Relaxed structures: P42/mnm TaO2(100) on P-6m2 WC(11-20)

2 cells of TaO2(100) on 2 of WC(11-20), with [01-1] along [0001]; the film is strained by +1.8% and −0.8% in the plane and −0.5% along its normal. The learned potential PET-MAD placed the film on the substrate, for up to three pairs of terminations. DFT then relaxed up to 6 Å on each side of the interface, with the rest of the substrate held and the rest of the film rigid, and the same atoms of each slab alone.

The interface (16 C, 20 O, 10 Ta and 16 W atoms), relaxed in r2SCAN+rVV10:
62
Lattice="-5.6658 0 0 -2.8329 -5.0315 0 0 0 38.4" pbc="T T F"
W -5.666 -2.609 7.641
W -2.833 -2.609 7.641
C -7.081 -4.07 7.673
C -4.248 -4.07 7.673
W -5.665 -5.025 8.938
W -2.832 -5.025 8.938
C -4.25 -1.667 8.969
C -1.417 -1.667 8.969
C -7.084 -4.196 10.438
C -4.251 -4.196 10.438
W -5.666 -2.506 10.438
W -2.833 -2.506 10.438
C -4.252 -1.681 11.888
C -1.419 -1.681 11.888
W -5.665 0 11.883
W -2.832 0 11.883
C -7.084 -4.19 13.333
C -4.249 -4.192 13.335
W -5.666 -2.516 13.339
W -2.833 -2.515 13.344
W -5.666 -5.03 14.771
W -2.834 -5.029 14.785
C -4.241 -1.675 14.795
C -1.418 -1.68 14.79
C -7.109 -4.183 16.226
C -4.228 -4.187 16.237
W -5.658 -2.505 16.243
W -2.838 -2.513 16.271
W -2.832 -0.024 17.592
W -2.894 -5.008 17.724
C -1.402 -1.649 17.679
C -4.258 -1.72 17.839
O -7.01 -4.205 18.959
Ta -5.896 -2.583 19.065
O -5.687 -0.768 19.794
Ta -3.646 -0.917 20.002
O -3.324 -2.606 20.925
O -2.129 -0.147 20.976
O -6.285 -2.607 21.245
O -7.391 -4.999 21.637
Ta -0.718 -0.746 22.013
Ta -2.179 -3.236 22.312
O -3.722 -4.149 23.285
O -2.178 -1.439 23.309
O -5.091 -1.564 23.637
O -6.609 -3.955 23.836
Ta -4.917 -3.297 24.669
Ta -3.5 -0.782 24.669
O -3.275 -2.567 25.721
O -1.858 -0.052 25.721
O -6.07 -2.589 26.145
O -4.654 -0.073 26.145
Ta -2.101 -3.287 27.124
Ta -0.684 -0.771 27.124
O -3.797 -3.984 28.169
O -2.381 -1.468 28.169
O -6.74 -3.905 28.777
O -5.324 -1.389 28.777
Ta -4.947 -3.267 29.504
Ta -3.531 -0.751 29.504
O -5.299 -4.721 30.734
O -3.882 -2.205 30.734

The strained slab of P42/mnm TaO2(100) alone (20 O and 10 Ta atoms), relaxed in r2SCAN+rVV10:
30
Lattice="-5.6658 0 0 -2.8329 -5.0315 0 0 0 25.6" pbc="T T F"
O -5.947 -4.256 6.89
O -4.63 -1.964 6.885
Ta -3.564 -0.764 7.853
Ta -4.769 -3.4 8.296
O -3.015 -2.508 8.699
O -1.772 -0.349 8.655
O -4.668 -0.083 9.217
O -6.017 -2.655 9.437
Ta -2.237 -3.388 10.359
Ta -0.688 -0.628 10.361
O -2.393 -1.458 11.322
O -3.844 -3.981 11.505
O -6.665 -3.988 11.789
O -5.222 -1.454 11.766
Ta -5.01 -3.257 12.835
Ta -3.593 -0.741 12.835
O -3.368 -2.527 13.886
O -1.952 -0.011 13.886
O -6.164 -2.549 14.31
O -4.747 -0.033 14.31
Ta -2.194 -3.246 15.289
Ta -0.778 -0.731 15.289
O -3.891 -3.943 16.335
O -2.474 -1.428 16.335
O -6.833 -3.865 16.943
O -5.417 -1.349 16.943
Ta -5.041 -3.226 17.67
Ta -3.624 -0.711 17.67
O -5.392 -4.68 18.899
O -3.976 -2.165 18.899
